Relaxed structures: P4/nmm AcOCl(001) on Pm-3m SrZrO3(100)

1 cell of AcOCl(001) on 1 of SrZrO3(100), with [010] along [010]; the film is strained by −2.3% and −2.3% in the plane and +3.3% along its normal. The learned potential PET-MAD placed the film on the substrate, for up to three pairs of terminations. DFT then relaxed up to 6 Å on each side of the interface, with the rest of the substrate held and the rest of the film rigid, and the same atoms of each slab alone.

The interface (6 Ac, 6 Cl, 21 O, 5 Sr and 5 Zr atoms), relaxed in r2SCAN+rVV10:
43
Lattice="4.1398 0 0 0 4.1398 0 0 0 53.76" pbc="T T F"
O 0.002 2.064 6.705
Zr 2.068 2.065 6.691
O 2.075 4.136 6.704
Sr 4.132 4.134 8.525
O 2.075 2.068 8.645
O 0.004 2.07 10.731
Zr 2.071 2.069 10.736
O 2.084 4.139 10.733
Sr 0 0 12.782
O 2.07 2.07 12.782
O 2.07 0 14.852
O 0 2.07 14.852
Zr 2.07 2.07 14.852
Sr 0 0 16.922
O 2.07 2.07 16.922
O 2.07 0 18.992
O 0 2.07 18.992
Zr 2.07 2.07 18.992
Sr 4.073 0.007 20.995
O 2.127 2.063 21.055
O 4.111 2.064 23.065
O 1.989 4.137 23.106
Zr 2.009 2.068 23.162
Sr 3.948 4.139 24.818
O 2.278 2.063 25.198
Cl 0.31 4.129 27.588
Ac 2.365 2.059 28.802
O 0.297 2.059 30.122
O 2.366 4.129 30.122
Ac 0.296 4.129 31.433
Cl 2.367 2.058 32.802
Cl 0.299 4.131 34.742
Ac 2.369 2.061 36.118
O 0.3 2.057 37.434
O 2.366 4.132 37.432
Ac 0.297 4.128 38.749
Cl 2.367 2.058 40.126
Cl 0.299 4.131 42.066
Ac 2.368 2.061 43.401
O 0.304 2.062 44.712
O 2.372 4.134 44.711
Ac 0.298 4.133 46.008
Cl 2.362 2.067 47.409

The strained slab of P4/nmm AcOCl(001) alone (6 Ac, 6 Cl and 6 O atoms), relaxed in r2SCAN+rVV10:
18
Lattice="4.1398 0 0 0 4.1398 0 0 0 33.6" pbc="T T F"
Cl 0.279 4.113 6.749
Ac 2.349 2.044 8.177
O 0.279 2.043 9.49
O 2.349 4.113 9.49
Ac 0.279 4.113 10.801
Cl 2.349 2.043 12.169
Cl 0.281 4.115 14.109
Ac 2.35 2.045 15.485
O 0.281 2.041 16.802
O 2.348 4.117 16.8
Ac 0.279 4.112 18.116
Cl 2.349 2.043 19.493
Cl 0.281 4.115 21.433
Ac 2.349 2.046 22.768
O 0.286 2.046 24.08
O 2.354 4.119 24.078
Ac 0.28 4.117 25.375
Cl 2.344 2.051 26.776

The interface (6 Ac, 6 Cl, 21 O, 5 Sr and 5 Zr atoms), relaxed in r2SCAN+rVV10:
43
Lattice="4.1398 0 0 0 4.1398 0 0 0 56" pbc="T T F"
O 2.052 2.053 7.556
Sr 0.012 0.011 7.867
Zr 2.069 2.069 9.581
O 4.137 2.063 9.638
O 2.067 4.137 9.638
O 2.069 2.069 11.713
Sr 0 4.137 11.774
O 2.07 0 13.769
O 0 2.07 13.769
Zr 2.07 2.07 13.769
Sr 0 0 15.839
O 2.07 2.07 15.839
O 2.07 0 17.909
O 0 2.07 17.909
Zr 2.07 2.07 17.909
Sr 0 0 19.979
O 2.07 2.07 19.979
O 2.07 0 22.031
O 0 2.071 22.036
Zr 2.071 2.07 22.027
O 2.071 2.071 24.115
Sr 0.001 4.139 24.219
O 2.071 0 26.08
O 0.001 2.07 26.092
Zr 2.072 2.07 26.084
Cl 2.077 2.072 28.87
Ac 0.008 0.003 30.126
O 2.078 0.003 31.445
O 0.008 2.073 31.445
Ac 2.078 2.074 32.754
Cl 0.009 0.004 34.121
Cl 2.081 2.076 36.061
Ac 0.011 0.006 37.437
O 2.082 0.002 38.753
O 0.008 2.078 38.751
Ac 2.079 2.073 40.068
Cl 0.009 0.004 41.444
Cl 2.081 2.076 43.384
Ac 0.01 0.006 44.72
O 2.086 0.007 46.031
O 0.014 2.079 46.03
Ac 2.08 2.078 47.326
Cl 0.004 0.012 48.727
